Relaxed surfaces of Ir2Cu (P-3m1)

Miller indices refer to the conventional cell with roughly a = 2.7 Å, c = 6.5 Å. A slab's termination, or an adsorbate's site, needn't be the most stable one. Unless it was free, the lattice is the bulk crystal's, which may come from another functional.

A (0001) slab (2 Cu and 4 Ir atoms), relaxed in r2SCAN with the first 2 atoms held:
6
Lattice="2.6933 0 0 -1.3466 2.3325 0 0 0 25.0766" pbc="T T F"
Ir 1.347 0.777 11.474
Cu 0 0 13.602
Cu 0 0 7.19
Ir 0 1.555 9.29
Ir 0 1.555 15.72
Ir 1.347 0.777 17.88

A (0001) slab with H added as an adsorbate (8 Cu, 1 H and 16 Ir atoms), relaxed in r2SCAN with the first 16 atoms held:
25
Lattice="5.3866 0 0 -2.6933 4.6649 0 0 0 25.0766" pbc="T T F"
Cu 0 0 5.94
Cu 2.693 0 5.94
Cu -1.347 2.332 5.94
Cu 1.347 2.332 5.94
Ir 0 1.555 8.04
Ir 2.693 1.555 8.04
Ir -1.347 3.887 8.04
Ir 1.347 3.887 8.04
Ir 1.347 0.777 10.224
Ir 4.04 0.777 10.224
Ir 0 3.11 10.224
Ir 2.693 3.11 10.224
Cu 0 0 12.352
Cu 2.693 0 12.352
Cu -1.347 2.332 12.352
Cu 1.347 2.332 12.352
Ir 1.347 3.887 14.449
Ir 0.01 1.549 14.488
Ir 2.683 1.549 14.488
Ir -1.347 3.899 14.488
Ir 4.04 0.776 16.622
Ir 0.001 3.111 16.622
Ir 2.692 3.111 16.622
Ir 1.347 0.777 16.766
H 1.347 0.777 18.353

A (0001) slab with H added as an adsorbate (8 Cu, 1 H and 16 Ir atoms), relaxed in r2SCAN with the first 16 atoms held:
25
Lattice="5.3866 0 0 -2.6933 4.6649 0 0 0 25.0766" pbc="T T F"
Ir 1.347 0.777 5.946
Ir 4.04 0.777 5.946
Ir 0 3.11 5.946
Ir 2.693 3.11 5.946
Ir 0 1.555 8.106
Ir 2.693 1.555 8.106
Ir -1.347 3.887 8.106
Ir 1.347 3.887 8.106
Cu 0 0 10.224
Cu 2.693 0 10.224
Cu -1.347 2.332 10.224
Cu 1.347 2.332 10.224
Ir 1.347 0.777 12.352
Ir 4.04 0.777 12.352
Ir 0 3.11 12.352
Ir 2.693 3.11 12.352
Ir 2.693 1.554 14.51
Ir -1.346 3.888 14.51
Ir 1.346 3.888 14.51
Ir 0 1.555 14.63
Cu 2.693 0 16.596
Cu 1.389 2.357 16.666
Cu 3.998 2.357 16.666
Cu 2.693 4.617 16.666
H 2.693 3.11 17.556

A (0001) slab with H added as an adsorbate (8 Cu, 1 H and 16 Ir atoms), relaxed in r2SCAN with the first 16 atoms held:
25
Lattice="5.3866 0 0 -2.6933 4.6649 0 0 0 25.0766" pbc="T T F"
Ir 1.347 0.777 5.946
Ir 4.04 0.777 5.946
Ir 0 3.11 5.946
Ir 2.693 3.11 5.946
Ir 0 1.555 8.106
Ir 2.693 1.555 8.106
Ir -1.347 3.887 8.106
Ir 1.347 3.887 8.106
Cu 0 0 10.224
Cu 2.693 0 10.224
Cu -1.347 2.332 10.224
Cu 1.347 2.332 10.224
Ir 1.347 0.777 12.352
Ir 4.04 0.777 12.352
Ir 0 3.11 12.352
Ir 2.693 3.11 12.352
Ir 0 1.555 14.474
Ir 2.693 1.564 14.559
Ir -1.354 3.883 14.559
Ir 1.354 3.883 14.559
Cu 2.693 0 16.624
Cu 0 0.064 16.658
Cu -1.291 2.301 16.658
Cu 1.291 2.301 16.658
H 0 1.555 17.582

A (0001) slab with CO added as an adsorbate (1 C, 8 Cu, 16 Ir and 1 O atoms), relaxed in r2SCAN with the first 16 atoms held:
26
Lattice="5.3866 0 0 -2.6933 4.6649 0 0 0 25.0766" pbc="T T F"
Cu 0 0 5.94
Cu 2.693 0 5.94
Cu -1.347 2.332 5.94
Cu 1.347 2.332 5.94
Ir 0 1.555 8.04
Ir 2.693 1.555 8.04
Ir -1.347 3.887 8.04
Ir 1.347 3.887 8.04
Ir 1.347 0.777 10.224
Ir 4.04 0.777 10.224
Ir 0 3.11 10.224
Ir 2.693 3.11 10.224
Cu 0 0 12.352
Cu 2.693 0 12.352
Cu -1.347 2.332 12.352
Cu 1.347 2.332 12.352
Ir 1.346 3.889 14.438
Ir 0.016 1.547 14.494
Ir 2.678 1.547 14.494
Ir -1.347 3.907 14.493
Ir 4.04 0.768 16.611
Ir 0.007 3.115 16.609
Ir 2.685 3.114 16.61
Ir 1.346 0.778 16.918
C 1.346 0.778 18.748
O 1.345 0.777 19.896

A (0001) slab with CO added as an adsorbate (1 C, 8 Cu, 16 Ir and 1 O atoms), relaxed in r2SCAN with the first 16 atoms held:
26
Lattice="5.3866 0 0 -2.6933 4.6649 0 0 0 25.0766" pbc="T T F"
Cu 0 0 5.94
Cu 2.693 0 5.94
Cu -1.347 2.332 5.94
Cu 1.347 2.332 5.94
Ir 0 1.555 8.04
Ir 2.693 1.555 8.04
Ir -1.347 3.887 8.04
Ir 1.347 3.887 8.04
Ir 1.347 0.777 10.224
Ir 4.04 0.777 10.224
Ir 0 3.11 10.224
Ir 2.693 3.11 10.224
Cu 0 0 12.352
Cu 2.693 0 12.352
Cu -1.347 2.332 12.352
Cu 1.347 2.332 12.352
Ir 0.003 1.557 14.449
Ir 2.679 1.546 14.466
Ir -1.345 3.888 14.522
Ir 1.332 3.879 14.466
Ir 4.062 0.79 16.587
Ir 2.654 3.087 16.628
Ir 1.344 0.789 16.756
Ir 0.009 3.102 16.756
C -0.803 4.201 18.275
O -0.87 4.162 19.441

A (0001) slab (8 Cu and 16 Ir atoms), relaxed in HSE06+D4 with the first 16 atoms held:
24
Lattice="5.3866 0 0 -2.6933 4.6649 0 0 0 25.0766" pbc="T T F"
Cu 0 0 5.94
Cu 2.693 0 5.94
Cu -1.347 2.332 5.94
Cu 1.347 2.332 5.94
Ir 0 1.555 8.04
Ir 2.693 1.555 8.04
Ir -1.347 3.887 8.04
Ir 1.347 3.887 8.04
Ir 1.347 0.777 10.224
Ir 4.04 0.777 10.224
Ir 0 3.11 10.224
Ir 2.693 3.11 10.224
Cu 0 0 12.352
Cu 2.693 0 12.352
Cu -1.347 2.332 12.352
Cu 1.347 2.332 12.352
Ir 0 1.555 14.449
Ir 2.693 1.555 14.449
Ir -1.347 3.887 14.449
Ir 1.347 3.887 14.449
Ir 1.347 0.777 16.571
Ir 4.04 0.777 16.571
Ir 0 3.11 16.571
Ir 2.693 3.11 16.571

A (0001) slab with H added as an adsorbate (8 Cu, 1 H and 16 Ir atoms), relaxed in HSE06+D4 with the first 16 atoms held:
25
Lattice="5.3866 0 0 -2.6933 4.6649 0 0 0 25.0766" pbc="T T F"
Cu 0 0 5.94
Cu 2.693 0 5.94
Cu -1.347 2.332 5.94
Cu 1.347 2.332 5.94
Ir 0 1.555 8.04
Ir 2.693 1.555 8.04
Ir -1.347 3.887 8.04
Ir 1.347 3.887 8.04
Ir 1.347 0.777 10.224
Ir 4.04 0.777 10.224
Ir 0 3.11 10.224
Ir 2.693 3.11 10.224
Cu 0 0 12.352
Cu 2.693 0 12.352
Cu -1.347 2.332 12.352
Cu 1.347 2.332 12.352
Ir 1.347 3.887 14.413
Ir 0.013 1.548 14.47
Ir 2.681 1.548 14.47
Ir -1.347 3.902 14.47
Ir 4.04 0.779 16.563
Ir -0.001 3.109 16.563
Ir 2.694 3.109 16.563
Ir 1.347 0.777 16.688
H 1.347 0.777 18.269

A (0001) slab with CO added as an adsorbate (1 C, 8 Cu, 16 Ir and 1 O atoms), relaxed in HSE06+D4 with the first 16 atoms held:
26
Lattice="5.3866 0 0 -2.6933 4.6649 0 0 0 25.0766" pbc="T T F"
Cu 0 0 5.94
Cu 2.693 0 5.94
Cu -1.347 2.332 5.94
Cu 1.347 2.332 5.94
Ir 0 1.555 8.04
Ir 2.693 1.555 8.04
Ir -1.347 3.887 8.04
Ir 1.347 3.887 8.04
Ir 1.347 0.777 10.224
Ir 4.04 0.777 10.224
Ir 0 3.11 10.224
Ir 2.693 3.11 10.224
Cu 0 0 12.352
Cu 2.693 0 12.352
Cu -1.347 2.332 12.352
Cu 1.347 2.332 12.352
Ir 1.347 3.888 14.412
Ir 0.019 1.544 14.477
Ir 2.675 1.545 14.478
Ir -1.346 3.908 14.476
Ir 4.04 0.771 16.558
Ir 0.009 3.117 16.558
Ir 2.685 3.118 16.558
Ir 1.347 0.78 16.805
C 1.347 0.781 18.637
O 1.347 0.781 19.777

A (0001) slab with C added as an adsorbate (1 C, 8 Cu and 16 Ir atoms), relaxed in r2SCAN with the first 16 atoms held:
25
Lattice="5.3866 0 0 -2.6933 4.6649 0 0 0 25.0766" pbc="T T F"
Cu 0 0 5.94
Cu 2.693 0 5.94
Cu -1.347 2.332 5.94
Cu 1.347 2.332 5.94
Ir 0 1.555 8.04
Ir 2.693 1.555 8.04
Ir -1.347 3.887 8.04
Ir 1.347 3.887 8.04
Ir 1.347 0.777 10.224
Ir 4.04 0.777 10.224
Ir 0 3.11 10.224
Ir 2.693 3.11 10.224
Cu 0 0 12.352
Cu 2.693 0 12.352
Cu -1.347 2.332 12.352
Cu 1.347 2.332 12.352
Ir 2.693 1.547 14.479
Ir 0 1.555 14.457
Ir -1.34 3.891 14.479
Ir 1.34 3.891 14.479
Ir 2.693 3.11 16.594
Ir 1.388 0.753 16.73
Ir 3.998 0.753 16.73
Ir 0 3.158 16.73
C 0 1.555 17.814

A (0001) slab with C added as an adsorbate (1 C, 8 Cu and 16 Ir atoms), relaxed in r2SCAN with the first 16 atoms held:
25
Lattice="5.3866 0 0 -2.6933 4.6649 0 0 0 25.0766" pbc="T T F"
Cu 0 0 5.94
Cu 2.693 0 5.94
Cu -1.347 2.332 5.94
Cu 1.347 2.332 5.94
Ir 0 1.555 8.04
Ir 2.693 1.555 8.04
Ir -1.347 3.887 8.04
Ir 1.347 3.887 8.04
Ir 1.347 0.777 10.224
Ir 4.04 0.777 10.224
Ir 0 3.11 10.224
Ir 2.693 3.11 10.224
Cu 0 0 12.352
Cu 2.693 0 12.352
Cu -1.347 2.332 12.352
Cu 1.347 2.332 12.352
Ir 2.693 1.555 14.438
Ir 0 1.545 14.477
Ir -1.355 3.892 14.477
Ir 1.355 3.892 14.477
Ir 0 3.11 16.608
Ir 1.391 0.803 16.741
Ir 3.995 0.803 16.741
Ir 2.693 3.059 16.741
C 0 0 17.834

A (0001) slab with CH3 added as an adsorbate (1 C, 8 Cu, 3 H and 16 Ir atoms), relaxed in r2SCAN with the first 16 atoms held:
28
Lattice="5.3866 0 0 -2.6933 4.6649 0 0 0 25.0766" pbc="T T F"
Cu 0 0 5.94
Cu 2.693 0 5.94
Cu -1.347 2.332 5.94
Cu 1.347 2.332 5.94
Ir 0 1.555 8.04
Ir 2.693 1.555 8.04
Ir -1.347 3.887 8.04
Ir 1.347 3.887 8.04
Ir 1.347 0.777 10.224
Ir 4.04 0.777 10.224
Ir 0 3.11 10.224
Ir 2.693 3.11 10.224
Cu 0 0 12.352
Cu 2.693 0 12.352
Cu -1.347 2.332 12.352
Cu 1.347 2.332 12.352
Ir 1.346 3.887 14.446
Ir 0.017 1.545 14.488
Ir 2.677 1.545 14.487
Ir -1.347 3.907 14.489
Ir 4.038 0.77 16.611
Ir 0.005 3.114 16.612
Ir 2.685 3.114 16.611
Ir 1.346 0.778 16.851
C 1.35 0.775 18.952
H 0.462 1.288 19.32
H 2.24 1.287 19.319
H -1.344 4.413 19.317

A (0001) slab with CH3 added as an adsorbate (1 C, 8 Cu, 3 H and 16 Ir atoms), relaxed in r2SCAN with the first 16 atoms held:
28
Lattice="5.3866 0 0 -2.6933 4.6649 0 0 0 25.0766" pbc="T T F"
Ir 1.347 0.777 5.946
Ir 4.04 0.777 5.946
Ir 0 3.11 5.946
Ir 2.693 3.11 5.946
Ir 0 1.555 8.106
Ir 2.693 1.555 8.106
Ir -1.347 3.887 8.106
Ir 1.347 3.887 8.106
Cu 0 0 10.224
Cu 2.693 0 10.224
Cu -1.347 2.332 10.224
Cu 1.347 2.332 10.224
Ir 1.347 0.777 12.352
Ir 4.04 0.777 12.352
Ir 0 3.11 12.352
Ir 2.693 3.11 12.352
Ir 2.694 1.56 14.505
Ir -1.351 3.885 14.505
Ir 1.351 3.885 14.505
Ir 0 1.555 14.658
Cu 2.694 0 16.558
Cu 1.39 2.357 16.684
Cu 3.999 2.357 16.684
Cu 2.694 4.617 16.684
C 2.696 3.113 18.289
H 1.82 2.608 18.729
H 3.572 2.608 18.729
H 2.696 4.124 18.729

A (0001) slab with C added as an adsorbate (1 C, 8 Cu and 16 Ir atoms), relaxed in HSE06+D4 with the first 16 atoms held:
25
Lattice="5.3866 0 0 -2.6933 4.6649 0 0 0 25.0766" pbc="T T F"
Cu 0 0 5.94
Cu 2.693 0 5.94
Cu -1.347 2.332 5.94
Cu 1.347 2.332 5.94
Ir 0 1.555 8.04
Ir 2.693 1.555 8.04
Ir -1.347 3.887 8.04
Ir 1.347 3.887 8.04
Ir 1.347 0.777 10.224
Ir 4.04 0.777 10.224
Ir 0 3.11 10.224
Ir 2.693 3.11 10.224
Cu 0 0 12.352
Cu 2.693 0 12.352
Cu -1.347 2.332 12.352
Cu 1.347 2.332 12.352
Ir 2.693 1.542 14.456
Ir 0 1.555 14.46
Ir -1.336 3.894 14.456
Ir 1.336 3.894 14.456
Ir 2.693 3.11 16.539
Ir 1.385 0.755 16.681
Ir 4.002 0.755 16.681
Ir 0 3.154 16.681
C 0 1.555 17.743

A (0001) slab with CH3 added as an adsorbate (1 C, 8 Cu, 3 H and 16 Ir atoms), relaxed in HSE06+D4 with the first 16 atoms held:
28
Lattice="5.3866 0 0 -2.6933 4.6649 0 0 0 25.0766" pbc="T T F"
Cu 0 0 5.94
Cu 2.693 0 5.94
Cu -1.347 2.332 5.94
Cu 1.347 2.332 5.94
Ir 0 1.555 8.04
Ir 2.693 1.555 8.04
Ir -1.347 3.887 8.04
Ir 1.347 3.887 8.04
Ir 1.347 0.777 10.224
Ir 4.04 0.777 10.224
Ir 0 3.11 10.224
Ir 2.693 3.11 10.224
Cu 0 0 12.352
Cu 2.693 0 12.352
Cu -1.347 2.332 12.352
Cu 1.347 2.332 12.352
Ir 1.348 3.887 14.405
Ir 0.018 1.545 14.471
Ir 2.677 1.545 14.469
Ir -1.345 3.907 14.47
Ir 4.042 0.773 16.553
Ir 0.006 3.111 16.553
Ir 2.691 3.112 16.554
Ir 1.349 0.777 16.726
C 1.355 0.775 18.824
H 0.47 1.287 19.202
H 2.243 1.286 19.197
H -1.337 4.416 19.198

A (0001) slab with H added as an adsorbate (14 Cu, 1 H and 28 Ir atoms), relaxed in r2SCAN with the first 21 atoms held:
43
Lattice="-1.3466 6.9974 0 -6.7332 2.3325 0 0 0 25.0766" pbc="T T F"
Ir -1.347 0.777 5.946
Ir -5.387 3.11 5.946
Ir -2.693 3.11 5.946
Ir -6.733 5.442 5.946
Ir -4.04 5.442 5.946
Ir -1.347 5.442 5.946
Ir -5.387 7.775 5.946
Ir -2.693 1.555 8.106
Ir -6.733 3.887 8.106
Ir -4.04 3.887 8.106
Ir -1.347 3.887 8.106
Ir -5.387 6.22 8.106
Ir -2.693 6.22 8.106
Ir -6.733 8.552 8.106
Cu 0 0 10.224
Cu -4.04 2.332 10.224
Cu -1.347 2.332 10.224
Cu -5.387 4.665 10.224
Cu -2.693 4.665 10.224
Cu -6.733 6.997 10.224
Cu -4.04 6.997 10.224
Ir -1.347 0.777 12.347
Ir -5.384 3.106 12.349
Ir -2.691 3.114 12.349
Ir -4.045 5.442 12.349
Ir -6.736 5.447 12.351
Ir -1.341 5.443 12.351
Ir -5.389 7.77 12.351
Ir -2.695 1.556 14.511
Ir -6.731 3.889 14.511
Ir -4.04 3.887 14.529
Ir -2.693 6.218 14.511
Ir -1.346 3.871 14.555
Ir -5.373 6.229 14.555
Ir -6.748 8.56 14.555
Cu -4.061 2.343 16.62
Cu -2.692 4.641 16.62
Cu -5.366 4.678 16.62
Cu -6.733 6.997 16.633
Cu -0.035 0.021 16.658
Cu -1.347 2.292 16.658
Cu -4.005 7.017 16.658
H -1.347 0.777 17.545

A (0001) slab with H added as an adsorbate (14 Cu, 1 H and 28 Ir atoms), relaxed in r2SCAN with the first 21 atoms held:
43
Lattice="-1.3466 6.9974 0 -6.7332 2.3325 0 0 0 25.0766" pbc="T T F"
Cu 0 0 5.94
Cu -4.04 2.332 5.94
Cu -1.347 2.332 5.94
Cu -5.387 4.665 5.94
Cu -2.693 4.665 5.94
Cu -6.733 6.997 5.94
Cu -4.04 6.997 5.94
Ir -2.693 1.555 8.04
Ir -6.733 3.887 8.04
Ir -4.04 3.887 8.04
Ir -1.347 3.887 8.04
Ir -5.387 6.22 8.04
Ir -2.693 6.22 8.04
Ir -6.733 8.552 8.04
Ir -1.347 0.777 10.224
Ir -5.387 3.11 10.224
Ir -2.693 3.11 10.224
Ir -6.733 5.442 10.224
Ir -4.04 5.442 10.224
Ir -1.347 5.442 10.224
Ir -5.387 7.775 10.224
Cu -0.002 0.002 12.348
Cu -4.041 2.33 12.348
Cu -5.384 4.666 12.348
Cu -1.349 2.34 12.352
Cu -2.685 4.663 12.352
Cu -6.739 6.991 12.352
Cu -4.04 6.997 12.352
Ir -2.698 1.559 14.475
Ir -6.719 3.885 14.467
Ir -4.049 3.876 14.467
Ir -1.347 3.887 14.498
Ir -5.387 6.214 14.475
Ir -2.688 6.222 14.475
Ir -6.738 8.566 14.467
Ir -1.356 0.782 16.625
Ir -2.689 3.109 16.63
Ir -6.735 5.447 16.63
Ir -4.031 5.448 16.625
Ir -1.35 5.439 16.63
Ir -5.386 7.764 16.625
Ir -5.387 3.11 16.748
H -5.387 3.11 18.332

A (0001) slab with H added as an adsorbate (14 Cu, 1 H and 28 Ir atoms), relaxed in r2SCAN with the first 21 atoms held:
43
Lattice="-1.3466 6.9974 0 -6.7332 2.3325 0 0 0 25.0766" pbc="T T F"
Ir -1.347 0.777 5.946
Ir -5.387 3.11 5.946
Ir -2.693 3.11 5.946
Ir -6.733 5.442 5.946
Ir -4.04 5.442 5.946
Ir -1.347 5.442 5.946
Ir -5.387 7.775 5.946
Ir -2.693 1.555 8.106
Ir -6.733 3.887 8.106
Ir -4.04 3.887 8.106
Ir -1.347 3.887 8.106
Ir -5.387 6.22 8.106
Ir -2.693 6.22 8.106
Ir -6.733 8.552 8.106
Cu 0 0 10.224
Cu -4.04 2.332 10.224
Cu -1.347 2.332 10.224
Cu -5.387 4.665 10.224
Cu -2.693 4.665 10.224
Cu -6.733 6.997 10.224
Cu -4.04 6.997 10.224
Ir -1.337 0.773 12.346
Ir -2.694 3.121 12.346
Ir -1.347 5.442 12.344
Ir -5.396 7.769 12.346
Ir -5.387 3.112 12.355
Ir -6.732 5.442 12.355
Ir -4.041 5.441 12.355
Ir -2.693 1.555 14.471
Ir -6.744 3.892 14.545
Ir -4.038 3.876 14.545
Ir -1.354 3.879 14.541
Ir -5.378 6.227 14.545
Ir -2.697 6.23 14.541
Ir -6.722 8.55 14.541
Cu -6.695 2.32 16.628
Cu -5.387 4.665 16.628
Cu -2.701 4.704 16.628
Cu -6.763 6.971 16.628
Cu -3.984 2.299 16.658
Cu -1.404 2.301 16.658
Cu -4.039 7.063 16.658
H -2.693 1.555 17.589

A (0001) slab with CO added as an adsorbate (1 C, 14 Cu, 28 Ir and 1 O atoms), relaxed in r2SCAN with the first 21 atoms held:
44
Lattice="-1.3466 6.9974 0 -6.7332 2.3325 0 0 0 25.0766" pbc="T T F"
Cu 0 0 5.94
Cu -4.04 2.332 5.94
Cu -1.347 2.332 5.94
Cu -5.387 4.665 5.94
Cu -2.693 4.665 5.94
Cu -6.733 6.997 5.94
Cu -4.04 6.997 5.94
Ir -2.693 1.555 8.04
Ir -6.733 3.887 8.04
Ir -4.04 3.887 8.04
Ir -1.347 3.887 8.04
Ir -5.387 6.22 8.04
Ir -2.693 6.22 8.04
Ir -6.733 8.552 8.04
Ir -1.347 0.777 10.224
Ir -5.387 3.11 10.224
Ir -2.693 3.11 10.224
Ir -6.733 5.442 10.224
Ir -4.04 5.442 10.224
Ir -1.347 5.442 10.224
Ir -5.387 7.775 10.224
Cu -6.731 2.337 12.349
Cu -4.044 2.331 12.349
Cu -1.343 2.339 12.35
Cu -5.382 4.661 12.349
Cu -2.687 4.659 12.35
Cu -6.74 6.995 12.35
Cu -4.039 6.997 12.347
Ir -2.7 1.56 14.464
Ir -6.707 3.882 14.478
Ir -4.055 3.868 14.478
Ir -1.345 3.887 14.492
Ir -5.386 6.209 14.464
Ir -2.682 6.224 14.464
Ir -6.74 8.575 14.477
Ir -1.364 0.776 16.618
Ir -2.677 3.104 16.622
Ir -1.356 5.432 16.622
Ir -6.734 5.456 16.623
Ir -4.029 5.459 16.617
Ir -5.374 7.758 16.616
Ir -5.384 3.11 16.9
C -5.38 3.108 18.733
O -5.378 3.106 19.88

A (0001) slab with CO added as an adsorbate (1 C, 14 Cu, 28 Ir and 1 O atoms), relaxed in r2SCAN with the first 21 atoms held:
44
Lattice="-1.3466 6.9974 0 -6.7332 2.3325 0 0 0 25.0766" pbc="T T F"
Cu 0 0 5.94
Cu -4.04 2.332 5.94
Cu -1.347 2.332 5.94
Cu -5.387 4.665 5.94
Cu -2.693 4.665 5.94
Cu -6.733 6.997 5.94
Cu -4.04 6.997 5.94
Ir -2.693 1.555 8.04
Ir -6.733 3.887 8.04
Ir -4.04 3.887 8.04
Ir -1.347 3.887 8.04
Ir -5.387 6.22 8.04
Ir -2.693 6.22 8.04
Ir -6.733 8.552 8.04
Ir -1.347 0.777 10.224
Ir -5.387 3.11 10.224
Ir -2.693 3.11 10.224
Ir -6.733 5.442 10.224
Ir -4.04 5.442 10.224
Ir -1.347 5.442 10.224
Ir -5.387 7.775 10.224
Cu -1.345 2.332 12.345
Cu -4.039 2.336 12.351
Cu -5.393 4.664 12.355
Cu -2.701 4.669 12.354
Cu -6.728 6.999 12.35
Cu -4.036 6.999 12.353
Cu -1.351 6.993 12.351
Ir -2.682 1.556 14.472
Ir -6.747 3.873 14.481
Ir -4.032 3.895 14.488
Ir -1.351 3.898 14.461
Ir -5.387 6.228 14.483
Ir -2.691 6.23 14.48
Ir -6.751 8.547 14.478
Ir -5.346 3.132 16.623
Ir -2.678 3.098 16.628
Ir -4.073 5.43 16.632
Ir -6.735 5.466 16.632
Ir -5.385 7.778 16.634
Ir -1.348 0.787 16.756
Ir -1.341 5.44 16.752
C -2.004 6.617 18.288
O -1.99 6.623 19.458

A (0001) slab with C added as an adsorbate (1 C, 14 Cu and 28 Ir atoms), relaxed in r2SCAN with the first 21 atoms held:
43
Lattice="-1.3466 6.9974 0 -6.7332 2.3325 0 0 0 25.0766" pbc="T T F"
Cu 0 0 5.94
Cu -4.04 2.332 5.94
Cu -1.347 2.332 5.94
Cu -5.387 4.665 5.94
Cu -2.693 4.665 5.94
Cu -6.733 6.997 5.94
Cu -4.04 6.997 5.94
Ir -2.693 1.555 8.04
Ir -6.733 3.887 8.04
Ir -4.04 3.887 8.04
Ir -1.347 3.887 8.04
Ir -5.387 6.22 8.04
Ir -2.693 6.22 8.04
Ir -6.733 8.552 8.04
Ir -1.347 0.777 10.224
Ir -5.387 3.11 10.224
Ir -2.693 3.11 10.224
Ir -6.733 5.442 10.224
Ir -4.04 5.442 10.224
Ir -1.347 5.442 10.224
Ir -5.387 7.775 10.224
Cu -4.048 2.345 12.343
Cu -1.332 2.333 12.343
Cu -4.047 6.984 12.343
Cu -5.387 4.665 12.362
Cu -2.692 4.668 12.357
Cu -6.737 6.997 12.357
Cu -8.078 9.327 12.357
Ir -2.693 1.555 14.404
Ir -6.759 3.883 14.494
Ir -4.023 3.867 14.494
Ir -1.352 3.869 14.487
Ir -5.377 6.244 14.494
Ir -2.707 6.234 14.487
Ir -6.714 8.557 14.487
Ir -5.417 3.134 16.637
Ir -4.046 5.404 16.637
Ir -6.698 5.456 16.637
Ir -1.293 0.74 16.718
Ir -2.687 3.175 16.718
Ir -1.347 5.442 16.651
Ir -5.446 7.747 16.718
C -2.693 1.555 17.771

A (0001) slab with C added as an adsorbate (1 C, 14 Cu and 28 Ir atoms), relaxed in r2SCAN with the first 21 atoms held:
43
Lattice="-1.3466 6.9974 0 -6.7332 2.3325 0 0 0 25.0766" pbc="T T F"
Cu 0 0 5.94
Cu -4.04 2.332 5.94
Cu -1.347 2.332 5.94
Cu -5.387 4.665 5.94
Cu -2.693 4.665 5.94
Cu -6.733 6.997 5.94
Cu -4.04 6.997 5.94
Ir -2.693 1.555 8.04
Ir -6.733 3.887 8.04
Ir -4.04 3.887 8.04
Ir -1.347 3.887 8.04
Ir -5.387 6.22 8.04
Ir -2.693 6.22 8.04
Ir -6.733 8.552 8.04
Ir -1.347 0.777 10.224
Ir -5.387 3.11 10.224
Ir -2.693 3.11 10.224
Ir -6.733 5.442 10.224
Ir -4.04 5.442 10.224
Ir -1.347 5.442 10.224
Ir -5.387 7.775 10.224
Cu 0 0 12.348
Cu -4.05 2.334 12.346
Cu -1.343 2.323 12.346
Cu -2.687 4.673 12.346
Cu -5.395 4.662 12.355
Cu -6.731 7.006 12.355
Cu -4.033 6.991 12.355
Ir -2.687 1.558 14.467
Ir -6.727 3.868 14.475
Ir -4.041 3.88 14.467
Ir -1.353 3.892 14.467
Ir -5.387 6.22 14.474
Ir -2.68 6.235 14.475
Ir -6.753 8.557 14.475
Ir -2.693 3.11 16.608
Ir -4.084 5.418 16.621
Ir -6.733 5.493 16.621
Ir -5.343 7.749 16.621
Ir -1.406 0.822 16.761
Ir -5.319 3.139 16.761
Ir -1.355 5.369 16.761
C 0 0 17.795

A (0001) slab with CH3 added as an adsorbate (1 C, 14 Cu, 3 H and 28 Ir atoms), relaxed in r2SCAN with the first 21 atoms held:
46
Lattice="-1.3466 6.9974 0 -6.7332 2.3325 0 0 0 25.0766" pbc="T T F"
Cu 0 0 5.94
Cu -4.04 2.332 5.94
Cu -1.347 2.332 5.94
Cu -5.387 4.665 5.94
Cu -2.693 4.665 5.94
Cu -6.733 6.997 5.94
Cu -4.04 6.997 5.94
Ir -2.693 1.555 8.04
Ir -6.733 3.887 8.04
Ir -4.04 3.887 8.04
Ir -1.347 3.887 8.04
Ir -5.387 6.22 8.04
Ir -2.693 6.22 8.04
Ir -6.733 8.552 8.04
Ir -1.347 0.777 10.224
Ir -5.387 3.11 10.224
Ir -2.693 3.11 10.224
Ir -6.733 5.442 10.224
Ir -4.04 5.442 10.224
Ir -1.347 5.442 10.224
Ir -5.387 7.775 10.224
Cu -4.038 2.332 12.349
Cu -2.693 4.665 12.347
Cu -6.734 6.999 12.349
Cu -4.041 6.996 12.349
Cu -6.729 2.337 12.352
Cu -1.345 2.327 12.352
Cu -5.392 4.666 12.352
Ir -2.708 1.541 14.476
Ir -6.733 3.887 14.488
Ir -4.041 3.879 14.467
Ir -1.339 3.891 14.467
Ir -5.392 6.24 14.476
Ir -2.7 6.225 14.467
Ir -6.714 8.547 14.476
Ir -1.339 0.774 16.625
Ir -5.387 3.118 16.625
Ir -2.689 3.119 16.619
Ir -6.74 5.437 16.625
Ir -4.034 5.434 16.619
Ir -1.357 5.442 16.619
Ir -5.387 7.775 16.8
C -5.387 7.775 18.908
H -3.117 1.23 19.27
H -5.456 6.749 19.27
H -6.24 8.348 19.27

A (0001) slab with CH3 added as an adsorbate (1 C, 14 Cu, 3 H and 28 Ir atoms), relaxed in r2SCAN with the first 21 atoms held:
46
Lattice="-1.3466 6.9974 0 -6.7332 2.3325 0 0 0 25.0766" pbc="T T F"
Ir -1.347 0.777 5.946
Ir -5.387 3.11 5.946
Ir -2.693 3.11 5.946
Ir -6.733 5.442 5.946
Ir -4.04 5.442 5.946
Ir -1.347 5.442 5.946
Ir -5.387 7.775 5.946
Ir -2.693 1.555 8.106
Ir -6.733 3.887 8.106
Ir -4.04 3.887 8.106
Ir -1.347 3.887 8.106
Ir -5.387 6.22 8.106
Ir -2.693 6.22 8.106
Ir -6.733 8.552 8.106
Cu 0 0 10.224
Cu -4.04 2.332 10.224
Cu -1.347 2.332 10.224
Cu -5.387 4.665 10.224
Cu -2.693 4.665 10.224
Cu -6.733 6.997 10.224
Cu -4.04 6.997 10.224
Ir -5.387 7.775 12.349
Ir -1.346 0.773 12.351
Ir -5.383 3.113 12.351
Ir -2.694 3.115 12.36
Ir -6.738 5.444 12.351
Ir -4.035 5.441 12.36
Ir -1.351 5.439 12.36
Ir -2.69 1.556 14.519
Ir -6.733 3.887 14.521
Ir -5.387 6.217 14.519
Ir -6.736 8.555 14.519
Ir -4.037 3.867 14.565
Ir -1.33 3.901 14.565
Ir -2.713 6.227 14.565
Cu -0.039 0.028 16.618
Cu -1.303 2.352 16.618
Cu -5.392 4.617 16.618
Cu -2.693 4.665 16.642
Cu -4.038 2.299 16.677
Cu -6.705 7.016 16.677
Cu -4.07 7.012 16.677
C -5.387 7.775 18.263
H -4.038 1.787 18.706
H -6.262 7.272 18.706
H -4.513 7.268 18.706
